Relaxed structures: P4/nmm SnO(001) on I-42d CuBSe2(101)

4 cells of SnO(001) on 2 of CuBSe2(101), with [110] along [010]; the film is strained by +2.3% and −1.8% in the plane and +0.4% along its normal. The learned potential PET-MAD placed the film on the substrate, for up to three pairs of terminations. DFT then relaxed up to 6 Å on each side of the interface, with the rest of the substrate held and the rest of the film rigid, and the same atoms of each slab alone.

The interface (16 B, 16 Cu, 40 O, 32 Se and 40 Sn atoms), relaxed in r2SCAN+rVV10:
144
Lattice="5.2733 0 0 0 10.9908 0 0 0 56" pbc="T T F"
Se 3.919 0.525 7.348
Se 1.282 6.02 7.348
Se 3.727 3.812 8.046
Se 1.09 9.307 8.046
B 2.926 1.992 8.232
B 0.29 7.487 8.232
B 2.629 5.412 8.766
B 5.266 10.907 8.766
Se 1.237 1.632 9.162
Se 3.874 7.128 9.162
Cu 5.215 3.471 9.894
Cu 2.579 8.966 9.894
Se 1.568 5.069 10.52
Se 4.205 10.565 10.52
Cu 2.64 1.29 11.053
Cu 0.004 6.785 11.053
Se 3.953 3.096 11.869
Se 1.316 8.592 11.869
B 2.634 4.658 12.245
B 5.271 10.153 12.245
Se 1.075 0.86 12.813
Se 3.712 6.356 12.813
B 0 2.55 13.391
B 2.637 8.046 13.391
Se 1.318 4.124 13.756
Se 3.955 9.619 13.756
Cu 2.637 0.435 14.548
Cu 0 5.931 14.548
Se 4.198 2.125 15.126
Se 1.562 7.621 15.126
Cu 2.637 3.815 15.704
Cu 0 9.311 15.704
Se 1.318 0.127 16.496
Se 3.955 5.622 16.496
B 0 1.7 16.861
B 2.637 7.196 16.861
Se 1.075 3.39 17.439
Se 3.712 8.886 17.439
B 0 5.08 18.018
B 2.637 10.576 18.018
Se 3.955 1.159 18.383
Se 1.318 6.654 18.383
Cu 2.637 2.965 19.174
Cu 0 8.461 19.174
Se 1.559 10.134 19.747
Se 4.197 4.681 19.762
Cu 5.267 0.807 20.317
Cu 2.527 6.29 20.404
Se 1.279 2.647 21.06
Se 3.917 8.097 21.071
B 0.004 4.237 21.49
B 2.634 9.667 21.477
Se 3.703 0.379 22.014
Se 1.056 5.878 22.238
B 2.603 2.095 22.536
B 5.141 7.603 22.651
Se 3.891 3.682 22.94
Se 1.246 9.169 22.99
Cu 0.234 0.263 23.46
Cu 2.609 5.396 24.121
Se 1.919 1.643 24.372
Se 4.121 7.223 24.39
Cu 5.121 2.577 24.512
Cu 2.342 8.645 25.018
Sn 0.504 7.725 26.649
Sn 2.759 4.955 26.734
Sn 5.151 2.251 26.931
Sn 2.859 10.408 26.855
O 4.384 6.303 27.55
O 1.296 0.872 27.819
O 4.522 9.025 27.814
O 1.255 3.603 27.904
O 3.931 0.846 28.035
O 1.724 6.346 28.026
O 3.868 3.666 28.055
O 1.919 9.287 28.369
Sn 0.151 5.075 29.029
Sn 2.574 2.229 29.107
Sn 3.126 7.693 29.055
Sn 0.275 10.43 29.14
Sn 0.201 2.27 31.677
Sn 2.837 5.018 31.677
Sn 0.201 7.765 31.677
Sn 2.837 10.513 31.677
O 1.519 0.897 32.827
O 4.155 0.894 32.826
O 1.519 3.642 32.826
O 4.156 3.644 32.827
O 1.519 6.392 32.827
O 4.155 6.389 32.826
O 1.519 9.137 32.826
O 4.156 9.14 32.827
Sn 2.839 2.271 33.975
Sn 0.202 5.018 33.975
Sn 2.839 7.766 33.975
Sn 0.202 10.514 33.975
Sn 0.201 2.27 36.465
Sn 2.837 5.018 36.465
Sn 0.201 7.765 36.465
Sn 2.837 10.513 36.465
O 1.519 0.897 37.615
O 4.155 0.894 37.614
O 1.519 3.642 37.614
O 4.156 3.644 37.615
O 1.519 6.392 37.615
O 4.155 6.389 37.614
O 1.519 9.137 37.614
O 4.156 9.14 37.615
Sn 2.839 2.271 38.764
Sn 0.202 5.018 38.764
Sn 2.839 7.766 38.764
Sn 0.202 10.514 38.764
Sn 0.201 2.27 41.253
Sn 2.837 5.018 41.253
Sn 0.201 7.765 41.253
Sn 2.837 10.513 41.253
O 1.519 0.897 42.403
O 4.155 0.894 42.402
O 1.519 3.642 42.402
O 4.156 3.644 42.403
O 1.519 6.392 42.403
O 4.155 6.389 42.402
O 1.519 9.137 42.402
O 4.156 9.14 42.403
Sn 2.839 2.271 43.552
Sn 0.202 5.018 43.552
Sn 2.839 7.766 43.552
Sn 0.202 10.514 43.552
Sn 0.204 2.279 46.141
Sn 2.841 5.027 46.141
Sn 0.204 7.774 46.141
Sn 2.841 10.522 46.141
O 1.522 0.904 47.293
O 4.156 0.906 47.291
O 1.52 3.653 47.291
O 4.159 3.652 47.293
O 1.522 6.4 47.293
O 4.156 6.401 47.291
O 1.52 9.149 47.291
O 4.159 9.148 47.293
Sn 2.84 2.281 48.45
Sn 0.203 5.029 48.45
Sn 2.84 7.776 48.45
Sn 0.203 10.524 48.45

The strained slab of P4/nmm SnO(001) alone (40 O and 40 Sn atoms), relaxed in r2SCAN+rVV10:
80
Lattice="5.2733 0 0 0 10.9908 0 0 0 35.84" pbc="T T F"
Sn 0.178 2.249 7.085
Sn 2.816 4.996 7.085
Sn 0.179 7.745 7.085
Sn 2.815 10.492 7.085
O 1.495 0.874 8.243
O 4.132 0.874 8.242
O 1.496 3.622 8.242
O 4.131 3.622 8.244
O 1.495 6.369 8.243
O 4.133 6.37 8.242
O 1.496 9.117 8.242
O 4.131 9.117 8.243
Sn 2.815 2.249 9.393
Sn 0.178 4.995 9.393
Sn 2.815 7.744 9.393
Sn 0.178 10.492 9.393
Sn 0.177 2.24 11.982
Sn 2.814 4.987 11.982
Sn 0.177 7.735 11.982
Sn 2.814 10.483 11.982
O 1.496 0.866 13.132
O 4.132 0.864 13.131
O 1.496 3.611 13.131
O 4.133 3.614 13.132
O 1.496 6.362 13.132
O 4.132 6.359 13.131
O 1.496 9.107 13.131
O 4.133 9.109 13.132
Sn 2.816 2.24 14.28
Sn 0.179 4.988 14.28
Sn 2.816 7.736 14.28
Sn 0.179 10.483 14.28
Sn 0.177 2.24 16.77
Sn 2.814 4.987 16.77
Sn 0.177 7.735 16.77
Sn 2.814 10.483 16.77
O 1.496 0.866 17.92
O 4.132 0.864 17.919
O 1.496 3.611 17.919
O 4.133 3.614 17.92
O 1.496 6.362 17.92
O 4.132 6.359 17.919
O 1.496 9.107 17.919
O 4.133 9.109 17.92
Sn 2.816 2.24 19.069
Sn 0.179 4.988 19.069
Sn 2.816 7.736 19.069
Sn 0.179 10.483 19.069
Sn 0.177 2.24 21.558
Sn 2.814 4.987 21.558
Sn 0.177 7.735 21.558
Sn 2.814 10.483 21.558
O 1.496 0.866 22.708
O 4.132 0.864 22.707
O 1.496 3.611 22.707
O 4.133 3.614 22.708
O 1.496 6.362 22.708
O 4.132 6.359 22.707
O 1.496 9.107 22.707
O 4.133 9.109 22.708
Sn 2.816 2.24 23.857
Sn 0.179 4.988 23.857
Sn 2.816 7.736 23.857
Sn 0.179 10.483 23.857
Sn 0.181 2.249 26.445
Sn 2.817 4.996 26.445
Sn 0.181 7.744 26.445
Sn 2.817 10.492 26.445
O 1.499 0.874 27.598
O 4.133 0.875 27.596
O 1.496 3.623 27.596
O 4.136 3.622 27.598
O 1.499 6.37 27.598
O 4.133 6.371 27.596
O 1.496 9.118 27.596
O 4.135 9.117 27.598
Sn 2.817 2.251 28.755
Sn 0.18 4.998 28.755
Sn 2.817 7.746 28.755
Sn 0.18 10.494 28.755

The interface (16 B, 16 Cu, 40 O, 32 Se and 40 Sn atoms), relaxed in r2SCAN+rVV10:
144
Lattice="5.2733 0 0 0 10.9908 0 0 0 56" pbc="T T F"
Se 1.959 2.655 6.874
Se 4.596 8.151 6.874
Cu 0.083 1.523 7.144
Cu 2.72 7.018 7.144
Cu 0.25 3.924 7.926
Cu 2.887 9.419 7.926
Se 3.881 0.511 8.476
Se 1.244 6.006 8.476
B 2.577 2.156 8.775
B 5.213 7.652 8.775
Se 3.709 3.82 9.403
Se 1.072 9.315 9.403
B 0.003 0.025 9.973
B 2.639 5.52 9.973
Se 1.303 1.599 10.34
Se 3.94 7.095 10.34
Cu 5.271 3.41 11.129
Cu 2.634 8.906 11.129
Se 1.562 5.089 11.704
Se 4.199 10.585 11.704
Cu 2.637 1.285 12.279
Cu 0 6.781 12.279
Se 3.955 3.092 13.071
Se 1.318 8.588 13.071
B 2.637 4.666 13.436
B 0 10.161 13.436
Se 1.075 0.86 14.014
Se 3.712 6.356 14.014
B 0 2.55 14.592
B 2.637 8.046 14.592
Se 1.318 4.124 14.957
Se 3.955 9.619 14.957
Cu 2.637 0.435 15.749
Cu 0 5.931 15.749
Se 4.198 2.125 16.327
Se 1.562 7.621 16.327
Cu 2.637 3.815 16.906
Cu 0 9.311 16.906
Se 1.318 0.127 17.697
Se 3.955 5.622 17.697
B 0 1.7 18.062
B 2.637 7.196 18.062
Se 1.075 3.39 18.641
Se 3.712 8.886 18.641
B 5.261 5.086 19.212
B 2.627 10.584 19.206
Se 3.942 1.157 19.584
Se 1.304 6.651 19.584
Cu 2.62 2.954 20.44
Cu 5.256 8.447 20.444
Se 4.194 4.68 20.937
Se 1.556 10.181 20.92
Cu 5.186 0.789 21.57
Cu 2.543 6.273 21.57
Se 1.203 2.622 22.293
Se 3.826 8.11 22.286
B 5.249 4.337 22.686
B 2.613 9.836 22.661
B 0.274 7.76 23.14
B 2.912 2.255 23.166
Se 3.7 0.43 23.408
Se 1.062 5.936 23.415
Se 1.246 9.234 24.043
Se 3.917 3.692 24.097
Sn 2.429 2.294 27.44
Sn 5.079 10.539 27.449
Sn 5.141 5.069 27.462
Sn 2.529 7.773 27.47
O 1.102 0.922 28.604
O 3.735 0.928 28.592
O 1.144 3.672 28.618
O 3.778 3.671 28.55
O 1.214 6.422 28.632
O 1.172 9.166 28.565
O 3.808 9.169 28.644
O 3.852 6.413 28.657
Sn 5.073 2.301 29.738
Sn 2.45 10.541 29.748
Sn 2.499 5.03 29.762
Sn 5.153 7.805 29.77
Sn 2.476 2.298 32.227
Sn 5.113 5.046 32.227
Sn 2.476 7.793 32.227
Sn 5.113 10.541 32.227
O 1.158 0.922 33.376
O 3.795 0.925 33.376
O 1.158 3.672 33.376
O 3.794 3.67 33.376
O 1.158 6.417 33.376
O 3.795 6.42 33.376
O 1.158 9.168 33.376
O 3.794 9.165 33.376
Sn 5.114 2.299 34.525
Sn 2.478 5.047 34.525
Sn 5.114 7.794 34.525
Sn 2.478 10.542 34.525
Sn 2.476 2.298 37.015
Sn 5.113 5.046 37.015
Sn 2.476 7.793 37.015
Sn 5.113 10.541 37.015
O 1.158 0.922 38.164
O 3.795 0.925 38.165
O 1.158 3.672 38.165
O 3.794 3.67 38.164
O 1.158 6.417 38.164
O 3.795 6.42 38.165
O 1.158 9.168 38.165
O 3.794 9.165 38.164
Sn 5.114 2.299 39.313
Sn 2.478 5.047 39.313
Sn 5.114 7.794 39.313
Sn 2.478 10.542 39.313
Sn 2.476 2.298 41.803
Sn 5.113 5.046 41.803
Sn 2.476 7.793 41.803
Sn 5.113 10.541 41.803
O 1.158 0.922 42.952
O 3.795 0.925 42.953
O 1.158 3.672 42.953
O 3.794 3.67 42.952
O 1.158 6.417 42.952
O 3.795 6.42 42.953
O 1.158 9.168 42.953
O 3.794 9.165 42.952
Sn 5.114 2.299 44.101
Sn 2.478 5.047 44.101
Sn 5.114 7.794 44.101
Sn 2.478 10.542 44.101
Sn 2.48 2.307 46.69
Sn 5.116 5.055 46.69
Sn 2.48 7.803 46.69
Sn 5.116 10.55 46.69
O 1.159 0.934 47.84
O 3.798 0.933 47.843
O 1.161 3.68 47.843
O 3.795 3.682 47.84
O 1.159 6.429 47.84
O 3.798 6.428 47.843
O 1.161 9.176 47.843
O 3.795 9.177 47.84
Sn 5.116 2.309 49
Sn 2.479 5.057 49
Sn 5.116 7.804 49
Sn 2.479 10.552 49
